Relaxed crystal structures

RaMg7Zn24O32 (P1), relaxed in r2SCANh:
{"group": "P1", "cell": {"a": 10.071, "b": 10.073, "c": 10.101, "alpha": 99.48, "beta": 111.64, "gamma": 117.65}, "sites": [["Ra", "1a", 1.0076, 1.0064, -0.0022], ["Mg", "1a", 0.5027, 0.7505, 0.2466], ["Mg", "1a", 1.0016, 0.5006, 0.4989], ["Mg", "1a", 0.5041, 0.2543, 0.7518], ["Mg", "1a", 0.759, 0.3749, 0.1312], ["Mg", "1a", 0.2589, 0.13, 0.392], ["Mg", "1a", 0.7357, 0.8689, 0.6095], ["Mg", "1a", 0.2479, 0.6265, 0.8735], ["Zn", "1a", 0.5886, 0.0006, 0.0825], ["Zn", "1a", 0.4986, 0.4939, 1.0011], ["Zn", "1a", 0.8306, 0.869, 0.2173], ["Zn", "1a", 0.0906, 0.7521, 0.3336], ["Zn", "1a", 0.0032, 0.2533, 0.2598], ["Zn", "1a", 0.3335, 0.6241, 0.4553], ["Zn", "1a", 0.5885, 0.5011, 0.5833], ["Zn", "1a", 0.4982, 0.9961, 0.4975], ["Zn", "1a", 0.8347, 0.3735, 0.7064], ["Zn", "1a", 0.0967, 0.266, 0.8254], ["Zn", "1a", 0.0024, 0.7389, 0.7444], ["Zn", "1a", 0.3563, 0.1363, 0.9583], ["Zn", "1a", 0.3581, 0.3951, 0.2178], ["Zn", "1a", 0.2603, 0.8658, 0.1273], ["Zn", "1a", 0.5833, 0.2477, 0.3336], ["Zn", "1a", 0.8359, 0.1254, 0.4583], ["Zn", "1a", 0.7613, 0.625, 0.382], ["Zn", "1a", 0.0862, 0.0019, 0.5881], ["Zn", "1a", 0.3353, 0.8753, 0.7069], ["Zn", "1a", 0.2496, 0.3724, 0.6198], ["Zn", "1a", 0.5668, 0.7383, 0.8266], ["Zn", "1a", 0.8316, 0.6098, 0.959], ["Zn", "1a", 0.7381, 0.1235, 0.8647], ["Zn", "1a", 0.0862, 0.4961, 0.0824], ["O", "1a", 0.7803, 0.1898, 0.082], ["O", "1a", 0.6999, 0.6965, 1.0002], ["O", "1a", 0.0313, 0.0764, 0.2578], ["O", "1a", 0.6892, 0.942, 0.2509], ["O", "1a", 0.2756, 0.9436, 0.3297], ["O", "1a", 0.1935, 0.435, 0.2481], ["O", "1a", 0.5154, 0.8104, 0.445], ["O", "1a", 0.1924, 0.6899, 0.5], ["O", "1a", 0.7799, 0.6955, 0.588], ["O", "1a", 0.6899, 0.1878, 0.499], ["O", "1a", 0.0246, 0.5567, 0.7015], ["O", "1a", 0.6892, 0.4358, 0.7447], ["O", "1a", 0.2882, 0.4566, 0.83], ["O", "1a", 0.1934, 0.9424, 0.7554], ["O", "1a", 0.5479, 0.3264, 0.9622], ["O", "1a", 0.2549, 0.2525, 1.0001], ["O", "1a", 0.5482, 0.5834, 0.218], ["O", "1a", 0.4424, 0.0659, 0.1237], ["O", "1a", 0.7763, 0.437, 0.3344], ["O", "1a", 0.4396, 0.3135, 0.3738], ["O", "1a", 0.0248, 0.3197, 0.4639], ["O", "1a", 0.95, 0.8156, 0.3833], ["O", "1a", 0.2805, 0.1937, 0.5956], ["O", "1a", 0.9398, 0.0648, 0.6279], ["O", "1a", 0.5154, 0.0669, 0.7006], ["O", "1a", 0.4384, 0.5599, 0.6169], ["O", "1a", 0.7165, 0.9211, 0.7911], ["O", "1a", 0.4357, 0.8165, 0.8757], ["O", "1a", 0.0315, 0.7684, 0.95], ["O", "1a", 0.9427, 0.312, 0.8727], ["O", "1a", 0.2796, 0.6807, 0.0821], ["O", "1a", 0.9475, 0.5619, 0.1318]]}

Mg7Zn24SnO32 (P1), relaxed in r2SCANh:
{"group": "P1", "cell": {"a": 10.03, "b": 10.036, "c": 10.056, "alpha": 99.63, "beta": 111.87, "gamma": 117.32}, "sites": [["Sn", "1a", 1.0159, 1.0149, -0.0011], ["Mg", "1a", 0.5013, 0.7559, 0.2516], ["Mg", "1a", 1.0006, 0.4995, 0.5008], ["Mg", "1a", 0.5014, 0.2494, 0.746], ["Mg", "1a", 0.7578, 0.377, 0.1289], ["Mg", "1a", 0.2488, 0.1237, 0.3762], ["Mg", "1a", 0.7458, 0.8728, 0.6226], ["Mg", "1a", 0.2504, 0.631, 0.8747], ["Zn", "1a", 0.588, 0.0029, 0.0831], ["Zn", "1a", 0.4825, 0.4804, 0.9999], ["Zn", "1a", 0.8199, 0.8602, 0.208], ["Zn", "1a", 0.0898, 0.7522, 0.3342], ["Zn", "1a", 0.0023, 0.2496, 0.2498], ["Zn", "1a", 0.3344, 0.6273, 0.4571], ["Zn", "1a", 0.5879, 0.5012, 0.5818], ["Zn", "1a", 0.5031, 1.0021, 0.4986], ["Zn", "1a", 0.8358, 0.3772, 0.7076], ["Zn", "1a", 0.0919, 0.2624, 0.8259], ["Zn", "1a", 0.0021, 0.7498, 0.7501], ["Zn", "1a", 0.3502, 0.1344, 0.9576], ["Zn", "1a", 0.3528, 0.3925, 0.2161], ["Zn", "1a", 0.2519, 0.8733, 0.1251], ["Zn", "1a", 0.583, 0.2512, 0.3317], ["Zn", "1a", 0.8373, 0.1268, 0.4578], ["Zn", "1a", 0.7601, 0.6282, 0.3803], ["Zn", "1a", 0.0859, 0.0036, 0.5867], ["Zn", "1a", 0.3361, 0.8761, 0.7065], ["Zn", "1a", 0.2523, 0.3752, 0.6191], ["Zn", "1a", 0.5708, 0.7361, 0.834], ["Zn", "1a", 0.8212, 0.6102, 0.9586], ["Zn", "1a", 0.7485, 0.1243, 0.8728], ["Zn", "1a", 0.0862, 0.4993, 0.082], ["O", "1a", 0.7786, 0.1913, 0.083], ["O", "1a", 0.6817, 0.68, 0.9999], ["O", "1a", 0.0145, 0.054, 0.2108], ["O", "1a", 0.6893, 0.9426, 0.2503], ["O", "1a", 0.2768, 0.9433, 0.3327], ["O", "1a", 0.1937, 0.4398, 0.2497], ["O", "1a", 0.5243, 0.8172, 0.4577], ["O", "1a", 0.1898, 0.6886, 0.5004], ["O", "1a", 0.7784, 0.6944, 0.5866], ["O", "1a", 0.6931, 0.193, 0.4986], ["O", "1a", 0.0251, 0.5668, 0.7074], ["O", "1a", 0.6889, 0.4373, 0.7457], ["O", "1a", 0.2773, 0.4543, 0.8221], ["O", "1a", 0.1937, 0.9424, 0.7525], ["O", "1a", 0.5442, 0.3198, 0.9562], ["O", "1a", 0.272, 0.2723, 0.9999], ["O", "1a", 0.545, 0.5878, 0.2228], ["O", "1a", 0.4402, 0.0652, 0.1231], ["O", "1a", 0.7766, 0.4397, 0.3339], ["O", "1a", 0.437, 0.313, 0.3735], ["O", "1a", 0.0245, 0.3159, 0.4554], ["O", "1a", 0.9492, 0.8191, 0.3796], ["O", "1a", 0.2756, 0.1901, 0.5832], ["O", "1a", 0.938, 0.0645, 0.6258], ["O", "1a", 0.5248, 0.0653, 0.7054], ["O", "1a", 0.443, 0.566, 0.6203], ["O", "1a", 0.7598, 0.9279, 0.8297], ["O", "1a", 0.4399, 0.8185, 0.8756], ["O", "1a", 0.0144, 0.8002, 0.9583], ["O", "1a", 0.941, 0.3139, 0.8725], ["O", "1a", 0.2756, 0.6901, 0.0824], ["O", "1a", 0.946, 0.5649, 0.1289]]}

CaMg7Zn24O32 (P1), relaxed in r2SCANh:
{"group": "P1", "cell": {"a": 10.03, "b": 10.032, "c": 10.06, "alpha": 99.34, "beta": 111.61, "gamma": 117.88}, "sites": [["Ca", "1a", 0.9924, 0.9927, -0.0003], ["Mg", "1a", 0.499, 0.7485, 0.248], ["Mg", "1a", 0.9998, 0.5006, 0.4995], ["Mg", "1a", 0.4999, 0.2513, 0.7516], ["Mg", "1a", 0.751, 0.3739, 0.1274], ["Mg", "1a", 0.2548, 0.1286, 0.3838], ["Mg", "1a", 0.7431, 0.8728, 0.617], ["Mg", "1a", 0.2472, 0.6239, 0.8742], ["Zn", "1a", 0.5866, 0.0001, 0.0823], ["Zn", "1a", 0.5049, 0.5026, 1.0002], ["Zn", "1a", 0.8334, 0.8751, 0.2148], ["Zn", "1a", 0.087, 0.7511, 0.333], ["Zn", "1a", 0.0022, 0.2532, 0.2545], ["Zn", "1a", 0.3333, 0.6255, 0.4571], ["Zn", "1a", 0.5867, 0.5013, 0.5836], ["Zn", "1a", 0.4992, 0.998, 0.4989], ["Zn", "1a", 0.8333, 0.3751, 0.7068], ["Zn", "1a", 0.089, 0.2548, 0.8309], ["Zn", "1a", 0.0017, 0.7455, 0.7462], ["Zn", "1a", 0.3403, 0.1297, 0.9587], ["Zn", "1a", 0.342, 0.3807, 0.2103], ["Zn", "1a", 0.2567, 0.8722, 0.1266], ["Zn", "1a", 0.5835, 0.25, 0.3337], ["Zn", "1a", 0.8349, 0.1257, 0.4576], ["Zn", "1a", 0.7531, 0.6236, 0.3768], ["Zn", "1a", 0.0843, 0.0014, 0.5851], ["Zn", "1a", 0.3352, 0.8754, 0.7074], ["Zn", "1a", 0.2492, 0.3732, 0.6234], ["Zn", "1a", 0.5747, 0.7462, 0.8285], ["Zn", "1a", 0.8348, 0.6176, 0.9579], ["Zn", "1a", 0.7459, 0.126, 0.8705], ["Zn", "1a", 0.0843, 0.4995, 0.0832], ["O", "1a", 0.7776, 0.1921, 0.0826], ["O", "1a", 0.7009, 0.6998, 1], ["O", "1a", 0.0302, 0.0737, 0.2328], ["O", "1a", 0.6886, 0.9404, 0.2502], ["O", "1a", 0.2758, 0.9437, 0.3319], ["O", "1a", 0.1937, 0.441, 0.2493], ["O", "1a", 0.5212, 0.814, 0.4519], ["O", "1a", 0.191, 0.6906, 0.4998], ["O", "1a", 0.7773, 0.6943, 0.5847], ["O", "1a", 0.6912, 0.1906, 0.4994], ["O", "1a", 0.0253, 0.5625, 0.7048], ["O", "1a", 0.6886, 0.4378, 0.7477], ["O", "1a", 0.2816, 0.4476, 0.8338], ["O", "1a", 0.1937, 0.9432, 0.7514], ["O", "1a", 0.5332, 0.3214, 0.9603], ["O", "1a", 0.2071, 0.2067, 0.9998], ["O", "1a", 0.533, 0.5721, 0.2098], ["O", "1a", 0.4444, 0.0681, 0.1248], ["O", "1a", 0.7761, 0.44, 0.3338], ["O", "1a", 0.4411, 0.3158, 0.3754], ["O", "1a", 0.0255, 0.3195, 0.461], ["O", "1a", 0.9449, 0.8161, 0.3783], ["O", "1a", 0.278, 0.1929, 0.5887], ["O", "1a", 0.9399, 0.0656, 0.6249], ["O", "1a", 0.5215, 0.0681, 0.7052], ["O", "1a", 0.4399, 0.564, 0.6213], ["O", "1a", 0.7491, 0.9339, 0.8126], ["O", "1a", 0.437, 0.8149, 0.875], ["O", "1a", 0.0301, 0.796, 0.9541], ["O", "1a", 0.9432, 0.3172, 0.8738], ["O", "1a", 0.2773, 0.6873, 0.0825], ["O", "1a", 0.9419, 0.5631, 0.1279]]}

SrMg7Zn24O32 (P1), relaxed in r2SCANh:
{"group": "P1", "cell": {"a": 10.048, "b": 10.05, "c": 10.08, "alpha": 99.37, "beta": 111.6, "gamma": 117.85}, "sites": [["Sr", "1a", 0.9937, 0.9938, -0.0009], ["Mg", "1a", 0.4996, 0.7485, 0.2471], ["Mg", "1a", 1.0001, 0.5007, 0.4992], ["Mg", "1a", 0.5008, 0.2524, 0.7522], ["Mg", "1a", 0.753, 0.3737, 0.1288], ["Mg", "1a", 0.2569, 0.1299, 0.388], ["Mg", "1a", 0.7396, 0.8715, 0.6133], ["Mg", "1a", 0.2465, 0.6242, 0.8739], ["Zn", "1a", 0.587, 0, 0.0822], ["Zn", "1a", 0.5048, 0.502, 1.0006], ["Zn", "1a", 0.8327, 0.8736, 0.2172], ["Zn", "1a", 0.0878, 0.7514, 0.3331], ["Zn", "1a", 0.0024, 0.2539, 0.257], ["Zn", "1a", 0.3329, 0.6249, 0.4563], ["Zn", "1a", 0.587, 0.5014, 0.5838], ["Zn", "1a", 0.498, 0.9969, 0.4983], ["Zn", "1a", 0.8331, 0.3744, 0.7063], ["Zn", "1a", 0.0913, 0.2584, 0.8293], ["Zn", "1a", 0.0018, 0.7429, 0.745], ["Zn", "1a", 0.3451, 0.132, 0.9587], ["Zn", "1a", 0.3469, 0.3851, 0.2125], ["Zn", "1a", 0.2586, 0.8699, 0.1271], ["Zn", "1a", 0.583, 0.249, 0.3338], ["Zn", "1a", 0.8346, 0.1256, 0.4577], ["Zn", "1a", 0.7551, 0.6235, 0.3786], ["Zn", "1a", 0.0845, 0.0014, 0.5863], ["Zn", "1a", 0.3347, 0.8753, 0.7072], ["Zn", "1a", 0.2484, 0.3725, 0.6223], ["Zn", "1a", 0.5702, 0.7431, 0.8266], ["Zn", "1a", 0.8338, 0.6138, 0.9582], ["Zn", "1a", 0.7425, 0.1256, 0.8679], ["Zn", "1a", 0.0845, 0.4981, 0.0829], ["O", "1a", 0.7783, 0.1911, 0.0822], ["O", "1a", 0.7026, 0.7011, 1.0001], ["O", "1a", 0.0313, 0.0762, 0.2449], ["O", "1a", 0.6881, 0.9407, 0.2505], ["O", "1a", 0.2752, 0.9438, 0.3308], ["O", "1a", 0.1933, 0.4391, 0.249], ["O", "1a", 0.5182, 0.8124, 0.4487], ["O", "1a", 0.1913, 0.6906, 0.4999], ["O", "1a", 0.7779, 0.695, 0.586], ["O", "1a", 0.69, 0.1893, 0.4992], ["O", "1a", 0.0246, 0.56, 0.7032], ["O", "1a", 0.6881, 0.4368, 0.7466], ["O", "1a", 0.2844, 0.4507, 0.8333], ["O", "1a", 0.1934, 0.9429, 0.7527], ["O", "1a", 0.5379, 0.3238, 0.9614], ["O", "1a", 0.2212, 0.2205, 0.9999], ["O", "1a", 0.5378, 0.5754, 0.2119], ["O", "1a", 0.444, 0.0676, 0.1246], ["O", "1a", 0.7758, 0.4388, 0.3341], ["O", "1a", 0.4408, 0.3154, 0.3752], ["O", "1a", 0.0248, 0.3199, 0.4625], ["O", "1a", 0.9462, 0.8155, 0.3804], ["O", "1a", 0.2787, 0.1933, 0.5918], ["O", "1a", 0.9395, 0.0654, 0.6256], ["O", "1a", 0.5185, 0.0678, 0.7034], ["O", "1a", 0.4384, 0.562, 0.6195], ["O", "1a", 0.7343, 0.9289, 0.8023], ["O", "1a", 0.4356, 0.8151, 0.8752], ["O", "1a", 0.0312, 0.7841, 0.9521], ["O", "1a", 0.9427, 0.3158, 0.8732], ["O", "1a", 0.2778, 0.6845, 0.0823], ["O", "1a", 0.9433, 0.5622, 0.1295]]}

BaMg7Zn24O32 (P1), relaxed in r2SCANh:
{"group": "P1", "cell": {"a": 10.063, "b": 10.065, "c": 10.093, "alpha": 99.46, "beta": 111.64, "gamma": 117.69}, "sites": [["Ba", "1a", 1.004, 1.0028, -0.0018], ["Mg", "1a", 0.5021, 0.7499, 0.2467], ["Mg", "1a", 1.0015, 0.5007, 0.499], ["Mg", "1a", 0.5034, 0.2538, 0.7519], ["Mg", "1a", 0.7574, 0.3747, 0.1303], ["Mg", "1a", 0.2587, 0.13, 0.3905], ["Mg", "1a", 0.7376, 0.8698, 0.6108], ["Mg", "1a", 0.248, 0.6258, 0.8736], ["Zn", "1a", 0.5884, 0.0004, 0.0824], ["Zn", "1a", 0.5014, 0.497, 1.0009], ["Zn", "1a", 0.8317, 0.8706, 0.2169], ["Zn", "1a", 0.09, 0.7519, 0.3334], ["Zn", "1a", 0.0033, 0.2536, 0.2587], ["Zn", "1a", 0.3337, 0.6245, 0.4557], ["Zn", "1a", 0.5884, 0.5013, 0.5834], ["Zn", "1a", 0.4987, 0.9965, 0.4978], ["Zn", "1a", 0.8346, 0.3739, 0.7063], ["Zn", "1a", 0.0951, 0.2634, 0.8267], ["Zn", "1a", 0.0026, 0.7404, 0.7445], ["Zn", "1a", 0.3529, 0.1348, 0.9583], ["Zn", "1a", 0.3546, 0.3918, 0.216], ["Zn", "1a", 0.2601, 0.8673, 0.1272], ["Zn", "1a", 0.5836, 0.2482, 0.3336], ["Zn", "1a", 0.8359, 0.1255, 0.4581], ["Zn", "1a", 0.7596, 0.6246, 0.3807], ["Zn", "1a", 0.086, 0.0018, 0.5874], ["Zn", "1a", 0.3355, 0.8753, 0.707], ["Zn", "1a", 0.2497, 0.3726, 0.6206], ["Zn", "1a", 0.5687, 0.7401, 0.8268], ["Zn", "1a", 0.8327, 0.6114, 0.9587], ["Zn", "1a", 0.7401, 0.1243, 0.8659], ["Zn", "1a", 0.086, 0.4969, 0.0826], ["O", "1a", 0.7799, 0.1903, 0.082], ["O", "1a", 0.7007, 0.6976, 1.0001], ["O", "1a", 0.0316, 0.0763, 0.2532], ["O", "1a", 0.6893, 0.9415, 0.2506], ["O", "1a", 0.2759, 0.9437, 0.3301], ["O", "1a", 0.1937, 0.4365, 0.2484], ["O", "1a", 0.5168, 0.8111, 0.4462], ["O", "1a", 0.1924, 0.6901, 0.4999], ["O", "1a", 0.7795, 0.6953, 0.5872], ["O", "1a", 0.6903, 0.1884, 0.4991], ["O", "1a", 0.0251, 0.5579, 0.7021], ["O", "1a", 0.6892, 0.4361, 0.7454], ["O", "1a", 0.2872, 0.4545, 0.8312], ["O", "1a", 0.1937, 0.9425, 0.7543], ["O", "1a", 0.5447, 0.3256, 0.9619], ["O", "1a", 0.2439, 0.2417, 1], ["O", "1a", 0.5448, 0.5805, 0.2157], ["O", "1a", 0.4433, 0.0664, 0.124], ["O", "1a", 0.7765, 0.4377, 0.3342], ["O", "1a", 0.4403, 0.3141, 0.3742], ["O", "1a", 0.0252, 0.3198, 0.4633], ["O", "1a", 0.949, 0.8156, 0.3821], ["O", "1a", 0.2803, 0.1935, 0.5942], ["O", "1a", 0.94, 0.0649, 0.627], ["O", "1a", 0.5169, 0.0673, 0.7016], ["O", "1a", 0.4389, 0.5607, 0.6179], ["O", "1a", 0.7232, 0.9238, 0.795], ["O", "1a", 0.4361, 0.816, 0.8755], ["O", "1a", 0.0318, 0.7739, 0.9507], ["O", "1a", 0.943, 0.3133, 0.8729], ["O", "1a", 0.2793, 0.6821, 0.0821], ["O", "1a", 0.9464, 0.562, 0.1309]]}

PbMg7Zn24O32 (P1), relaxed in r2SCANh:
{"group": "P1", "cell": {"a": 10.048, "b": 10.053, "c": 10.071, "alpha": 99.51, "beta": 111.73, "gamma": 117.57}, "sites": [["Pb", "1a", 1.0082, 1.0065, -0.0018], ["Mg", "1a", 0.5013, 0.7511, 0.2486], ["Mg", "1a", 1.0009, 0.5004, 0.4995], ["Mg", "1a", 0.5015, 0.2518, 0.7501], ["Mg", "1a", 0.755, 0.3756, 0.129], ["Mg", "1a", 0.2554, 0.1277, 0.3841], ["Mg", "1a", 0.7428, 0.8718, 0.6163], ["Mg", "1a", 0.2485, 0.6266, 0.8742], ["Zn", "1a", 0.5881, 0.001, 0.0827], ["Zn", "1a", 0.4965, 0.4937, 1.0002], ["Zn", "1a", 0.8286, 0.8685, 0.2123], ["Zn", "1a", 0.0893, 0.7519, 0.3337], ["Zn", "1a", 0.0024, 0.2531, 0.2541], ["Zn", "1a", 0.3347, 0.6264, 0.4574], ["Zn", "1a", 0.588, 0.5016, 0.5835], ["Zn", "1a", 0.5012, 0.9989, 0.4993], ["Zn", "1a", 0.8345, 0.3759, 0.7069], ["Zn", "1a", 0.0907, 0.2605, 0.8265], ["Zn", "1a", 0.0021, 0.7446, 0.7456], ["Zn", "1a", 0.3486, 0.1318, 0.9579], ["Zn", "1a", 0.3507, 0.3897, 0.2161], ["Zn", "1a", 0.2581, 0.8713, 0.1277], ["Zn", "1a", 0.584, 0.25, 0.3334], ["Zn", "1a", 0.836, 0.1259, 0.4573], ["Zn", "1a", 0.7576, 0.6253, 0.3788], ["Zn", "1a", 0.0856, 0.0022, 0.586], ["Zn", "1a", 0.3364, 0.8756, 0.7072], ["Zn", "1a", 0.2503, 0.3735, 0.621], ["Zn", "1a", 0.5722, 0.741, 0.8305], ["Zn", "1a", 0.8298, 0.6138, 0.9587], ["Zn", "1a", 0.7453, 0.1264, 0.8705], ["Zn", "1a", 0.0858, 0.4993, 0.0829], ["O", "1a", 0.7781, 0.1918, 0.0829], ["O", "1a", 0.6931, 0.6909, 1], ["O", "1a", 0.0266, 0.0702, 0.236], ["O", "1a", 0.6891, 0.9409, 0.2502], ["O", "1a", 0.277, 0.9434, 0.3324], ["O", "1a", 0.1938, 0.4397, 0.2497], ["O", "1a", 0.5211, 0.8138, 0.4517], ["O", "1a", 0.1914, 0.6899, 0.5002], ["O", "1a", 0.778, 0.6941, 0.5854], ["O", "1a", 0.6916, 0.1904, 0.4992], ["O", "1a", 0.0252, 0.5617, 0.7043], ["O", "1a", 0.6886, 0.4369, 0.7465], ["O", "1a", 0.2823, 0.4514, 0.83], ["O", "1a", 0.1937, 0.9422, 0.7522], ["O", "1a", 0.5394, 0.3222, 0.9598], ["O", "1a", 0.2381, 0.2372, 1.0001], ["O", "1a", 0.5399, 0.5786, 0.2149], ["O", "1a", 0.4433, 0.0665, 0.1244], ["O", "1a", 0.7764, 0.4391, 0.3341], ["O", "1a", 0.4401, 0.3145, 0.3749], ["O", "1a", 0.0251, 0.3186, 0.4603], ["O", "1a", 0.9473, 0.8165, 0.3796], ["O", "1a", 0.278, 0.1922, 0.5889], ["O", "1a", 0.9394, 0.0649, 0.6255], ["O", "1a", 0.5209, 0.0674, 0.7045], ["O", "1a", 0.4404, 0.5631, 0.6202], ["O", "1a", 0.7389, 0.928, 0.8088], ["O", "1a", 0.4374, 0.8159, 0.8756], ["O", "1a", 0.0274, 0.7855, 0.9534], ["O", "1a", 0.9423, 0.3154, 0.8732], ["O", "1a", 0.2781, 0.6861, 0.0827], ["O", "1a", 0.9443, 0.5631, 0.1295]]}

Mg7CdZn24O32 (P1), relaxed in r2SCANh:
{"group": "P1", "cell": {"a": 10.028, "b": 10.03, "c": 10.048, "alpha": 99.4, "beta": 111.73, "gamma": 117.74}, "sites": [["Cd", "1a", 0.9986, 0.9984, -0.0005], ["Mg", "1a", 0.4997, 0.7492, 0.2491], ["Mg", "1a", 1, 0.5002, 0.4997], ["Mg", "1a", 0.4998, 0.2506, 0.7505], ["Mg", "1a", 0.751, 0.3747, 0.1268], ["Mg", "1a", 0.2532, 0.1266, 0.38], ["Mg", "1a", 0.7464, 0.8733, 0.6202], ["Mg", "1a", 0.2482, 0.6245, 0.8745], ["Zn", "1a", 0.5868, 0.0002, 0.0826], ["Zn", "1a", 0.5012, 0.499, 0.9998], ["Zn", "1a", 0.8317, 0.873, 0.2113], ["Zn", "1a", 0.0871, 0.7509, 0.3331], ["Zn", "1a", 0.0017, 0.2529, 0.2526], ["Zn", "1a", 0.3345, 0.6263, 0.458], ["Zn", "1a", 0.5867, 0.5009, 0.5834], ["Zn", "1a", 0.5009, 0.9987, 0.4995], ["Zn", "1a", 0.8338, 0.3759, 0.7073], ["Zn", "1a", 0.0871, 0.2542, 0.8297], ["Zn", "1a", 0.0016, 0.7466, 0.7462], ["Zn", "1a", 0.34, 0.1278, 0.958], ["Zn", "1a", 0.3418, 0.381, 0.2116], ["Zn", "1a", 0.2563, 0.8733, 0.127], ["Zn", "1a", 0.5842, 0.2506, 0.3336], ["Zn", "1a", 0.8354, 0.1255, 0.4574], ["Zn", "1a", 0.7533, 0.6241, 0.3762], ["Zn", "1a", 0.0848, 0.0016, 0.5842], ["Zn", "1a", 0.336, 0.8753, 0.7075], ["Zn", "1a", 0.25, 0.3734, 0.623], ["Zn", "1a", 0.5774, 0.7462, 0.8312], ["Zn", "1a", 0.8335, 0.6195, 0.9581], ["Zn", "1a", 0.748, 0.1269, 0.8727], ["Zn", "1a", 0.0847, 0.5004, 0.0832], ["O", "1a", 0.7767, 0.1923, 0.083], ["O", "1a", 0.6952, 0.6937, 0.9999], ["O", "1a", 0.0278, 0.0714, 0.2276], ["O", "1a", 0.6889, 0.9398, 0.2501], ["O", "1a", 0.2764, 0.9428, 0.3328], ["O", "1a", 0.1935, 0.4414, 0.2497], ["O", "1a", 0.5236, 0.8147, 0.4545], ["O", "1a", 0.1908, 0.6899, 0.4999], ["O", "1a", 0.7767, 0.6931, 0.584], ["O", "1a", 0.692, 0.191, 0.4995], ["O", "1a", 0.0256, 0.5633, 0.7058], ["O", "1a", 0.6889, 0.438, 0.7483], ["O", "1a", 0.2794, 0.4461, 0.8326], ["O", "1a", 0.1934, 0.9423, 0.7504], ["O", "1a", 0.5314, 0.3192, 0.9591], ["O", "1a", 0.2091, 0.2084, 0.9997], ["O", "1a", 0.5316, 0.5713, 0.2102], ["O", "1a", 0.444, 0.0673, 0.1249], ["O", "1a", 0.7763, 0.4402, 0.3336], ["O", "1a", 0.4407, 0.315, 0.3752], ["O", "1a", 0.0255, 0.3186, 0.4601], ["O", "1a", 0.9445, 0.8161, 0.3771], ["O", "1a", 0.2773, 0.1919, 0.5861], ["O", "1a", 0.9399, 0.0648, 0.6246], ["O", "1a", 0.5228, 0.0677, 0.7061], ["O", "1a", 0.4411, 0.5647, 0.6225], ["O", "1a", 0.7535, 0.9348, 0.8172], ["O", "1a", 0.438, 0.8147, 0.8751], ["O", "1a", 0.0288, 0.7991, 0.9547], ["O", "1a", 0.9429, 0.317, 0.8741], ["O", "1a", 0.2772, 0.6882, 0.0829], ["O", "1a", 0.9415, 0.5634, 0.1271]]}
